Relaxed crystal structures

Bi2(SeO4)(TeO3)2 (C2/c), relaxed in r2SCAN+rVV10:
{"group": "C2/c", "cell": {"a": 15.958, "b": 7.499, "c": 8.127, "beta": 112.32}, "sites": [["Bi", "8f", 0.1866, 0.1452, 0.1501], ["Te", "8f", 0.1142, 0.4284, 0.4608], ["Se", "4e", 0, 0.9029, 0.25], ["O", "8f", 0.0125, 0.2206, 0.9256], ["O", "8f", 0.0923, 0.0269, 0.3143], ["O", "8f", 0.1304, 0.3776, 0.246], ["O", "8f", 0.1937, 0.2659, 0.6185], ["O", "8f", 0.2013, 0.3852, 0.0034]]}

Bi2(SeO4)(TeO3)2 (C2/c), relaxed in r2SCAN:
{"group": "C2/c", "cell": {"a": 16.071, "b": 7.671, "c": 8.177, "beta": 112.16}, "sites": [["Bi", "8f", 0.1841, 0.1519, 0.1486], ["Te", "8f", 0.1165, 0.4294, 0.4641], ["Se", "4e", 0, 0.902, 0.25], ["O", "8f", 0.0146, 0.2195, 0.9253], ["O", "8f", 0.0916, 0.0227, 0.309], ["O", "8f", 0.1303, 0.3754, 0.2496], ["O", "8f", 0.1953, 0.2713, 0.6201], ["O", "8f", 0.2012, 0.3857, 0.0039]]}

Bi2ClF5 (Immm), relaxed in r2SCAN+rVV10:
{"group": "Immm", "cell": {"a": 3.851, "b": 7.172, "c": 9.063}, "sites": [["Bi", "4i", 0, 0, 0.2598], ["Cl", "2b", 0, 0.5, 0.5], ["F", "2c", 0.5, 0.5, 0], ["F", "8l", 0, 0.3218, 0.177]]}

Bi2ClF5 (P21/m), relaxed in r2SCAN+rVV10:
{"group": "P2_1/m", "cell": {"a": 7.257, "b": 6.907, "c": 4.966, "beta": 95.6}, "sites": [["Bi", "2e", 0.3076, 0.25, 0.0766], ["Bi", "2e", 0.8624, 0.25, 0.4277], ["Cl", "2e", 0.5252, 0.25, 0.6027], ["F", "2e", 0.0313, 0.25, 0.8838], ["F", "4f", 0.1419, 0.0636, 0.3571], ["F", "4f", 0.7077, 0.0501, 0.1204]]}

Bi4Si3O12 (I-43d), relaxed in r2SCAN+rVV10:
{"group": "I-43d", "cell": {"a": 10.243}, "sites": [["Bi", "16c", 0.0816, 0.0816, 0.0816], ["Si", "12a", 0.375, 0, 0.25], ["O", "48e", 0.0375, 0.1187, 0.6903]]}
